Relaxed surfaces of Cs2SbICl5 (P4/mmm)

Miller indices refer to the conventional cell with roughly a = 7.7 Å, c = 10.3 Å. A slab's termination, or an adsorbate's site, needn't be the most stable one. Unless it was free, the lattice is the bulk crystal's, which may come from another functional.

A (101) slab (20 Cl, 8 Cs, 4 I and 4 Sb atoms), relaxed in r2SCAN:
36
Lattice="7.8238 0 0 0 12.9932 0 0 0 26.2667" pbc="T T F"
I 0 5.977 8.085
Cl 3.912 12.921 8.428
Cs 0 12.493 8.536
Cl 2.185 2.916 8.642
Cl 5.639 2.916 8.642
Cl 1.911 9.541 8.634
Cl 5.913 9.541 8.634
Cs 3.912 6.47 8.733
Sb 3.912 1.823 9.923
Sb 0 8.33 9.986
Cl 2.213 0.74 11.267
Cl 5.611 0.74 11.267
Cl 3.912 3.696 11.46
Cl 1.867 7.158 11.511
Cl 5.957 7.158 11.511
Cs 3.912 10.159 11.535
Cs 0 4.104 11.678
I 0 10.678 11.925
I 0 1.175 14.342
Cs 0 7.749 14.589
Cs 3.912 1.693 14.732
Cl 1.867 4.695 14.755
Cl 5.957 4.695 14.755
Cl 3.912 8.157 14.807
Cl 2.213 11.113 15
Cl 5.611 11.113 15
Sb 0 3.523 16.281
Sb 3.912 10.03 16.344
Cs 3.912 5.383 17.534
Cl 1.911 2.312 17.632
Cl 5.913 2.312 17.632
Cl 2.185 8.937 17.625
Cl 5.639 8.937 17.625
Cs 0 12.353 17.73
Cl 3.912 11.925 17.839
I 0 5.876 18.182

A (201) slab (30 Cl, 12 Cs, 6 I and 6 Sb atoms), relaxed in r2SCAN with the first 22 atoms held:
54
Lattice="7.8238 0 0 0 22.1732 0 0 0 28.8841" pbc="T T F"
I 0 4.117 12.543
Cl 3.912 15.44 12.632
Cs 3.912 4.751 12.782
Cs 0 15.837 12.782
Cl 2.208 12.578 13.373
Cl 5.615 12.578 13.373
Sb 0 6.946 13.61
Cl 2.208 1.313 13.846
Cl 5.615 1.313 13.846
Cs 3.912 9.141 14.437
Cs 0 20.227 14.437
Cl 3.912 20.624 14.587
I 0 9.774 14.676
Sb 3.912 0.712 15.44
Cl 1.88 6.282 15.369
Cl 5.944 6.282 15.369
Cl 1.88 17.315 15.511
Cl 5.944 17.315 15.511
I 0 13.824 16.203
Cl 3.912 2.973 16.292
Cs 0 3.37 16.442
Cs 3.912 14.457 16.442
Cl 1.913 19.998 8.328
Cl 5.911 19.998 8.328
I 0 16.611 8.876
Cs 3.912 17.169 9.296
Sb 0 19.426 9.878
Cl 2.178 13.797 10.185
Cl 5.646 13.797 10.185
Cl 3.912 10.889 10.939
Cs 3.912 21.436 10.909
I 0 0.038 10.956
Cs 0 10.566 10.977
Cl 1.841 18.725 11.737
Cl 5.982 18.725 11.737
Sb 3.912 13.177 11.758
Cl 1.89 7.665 11.927
Cl 5.934 7.665 11.927
Cl 2.177 0.092 17.023
Cl 5.647 0.092 17.023
Sb 0 16.651 17.309
Cl 2.189 11.114 17.529
Cl 5.635 11.114 17.529
Cs 3.912 18.806 17.963
Cs 0 8.256 18.068
Cl 3.912 8.18 18.204
I 0 19.452 18.413
Cl 1.886 15.925 18.975
Cl 5.938 15.925 18.975
Sb 3.912 10.453 19.172
Cs 0 13.042 19.923
Cl 3.912 12.742 20.037
Cl 2.116 9.819 20.718
Cl 5.707 9.819 20.718

A (100) slab (20 Cl, 8 Cs, 4 I and 4 Sb atoms), relaxed in r2SCAN with the first 14 atoms held:
36
Lattice="7.8238 0 0 0 10.3735 0 0 0 31.6996" pbc="T T F"
Sb 0 0 13.805
Cs 3.912 2.346 13.805
I 0 3.023 13.805
I 0 7.351 13.805
Cs 3.912 8.028 13.805
Cl 1.88 0 15.686
Cl 5.944 0 15.686
Cl 2.208 5.187 16.014
Cl 5.615 5.187 16.014
Cs 0 2.346 17.717
Cl 3.912 2.77 17.717
Sb 3.912 5.187 17.717
Cl 3.912 7.603 17.717
Cs 0 8.028 17.717
Cl 2.104 5.187 8.185
Cl 5.719 5.187 8.185
Cl 3.912 2.724 9.908
Sb 3.912 5.187 9.852
Cl 3.912 7.649 9.908
Cs 0 2.66 10.071
Cs 0 7.713 10.071
Cl 2.191 5.187 11.633
Cl 5.633 5.187 11.633
Cl 1.835 0 11.865
Cl 5.988 0 11.865
Cl 2.2 5.187 19.429
Cl 5.624 5.187 19.429
Cl 1.845 0 19.7
Cl 5.979 0 19.7
Cs 3.912 2.275 21.454
Cs 3.912 8.099 21.454
Sb 0 0 21.694
I 0 2.985 21.654
I 0 7.388 21.654
Cl 1.908 0 23.34
Cl 5.916 0 23.34

A (102) slab (30 Cl, 12 Cs, 6 I and 6 Sb atoms), relaxed in r2SCAN with the first 29 atoms held:
54
Lattice="7.8238 0 0 0 18.7739 0 0 0 31.721" pbc="T T F"
I 0 16.315 12.513
Cs 3.912 7.028 12.665
Sb 3.912 11.858 12.871
Cs 3.912 16.689 13.077
I 0 7.402 13.229
Cl 2.208 10.438 13.812
Cl 5.615 10.438 13.812
Cl 1.88 0.778 13.993
Cl 5.944 0.778 13.993
Cs 0 3.768 14.826
Cl 3.912 13.193 14.885
Sb 0 17.985 15.032
Cl 3.912 4.002 15.18
Cs 0 13.428 15.239
Cl 1.88 16.418 16.071
Cl 5.944 16.418 16.071
Cl 2.208 6.757 16.253
Cl 5.615 6.757 16.253
I 0 9.794 16.836
Cs 3.912 0.507 16.988
Sb 3.912 5.337 17.194
Cs 3.912 10.168 17.4
I 0 0.881 17.552
Cl 2.208 3.917 18.135
Cl 5.615 3.917 18.135
Cl 1.88 13.031 18.317
Cl 5.944 13.031 18.317
Cs 0 16.02 19.149
Cl 3.912 6.672 19.208
I 0 3.965 8.137
Cs 3.912 4.804 8.808
Cl 1.864 7.438 9.733
Cl 5.96 7.438 9.733
Sb 0 5.835 10.661
Cs 0 10.323 10.812
Cl 3.912 10.495 10.844
Cs 0 1.385 11.144
Cl 1.917 4.22 11.696
Cl 5.907 4.22 11.696
Cl 2.179 13.292 11.927
Cl 5.645 13.292 11.927
Cl 3.912 16.174 19.315
Sb 0 11.45 19.414
Cs 0 6.993 19.478
Cl 1.885 9.865 20.287
Cl 5.939 9.865 20.287
Cl 2.218 0.101 20.356
Cl 5.605 0.101 20.356
Cs 3.912 12.935 21.213
Sb 3.912 17.506 21.364
I 0 12.933 21.921
Cl 2.212 16.033 22.208
Cl 5.612 16.033 22.208
Cl 3.912 0.012 23.332
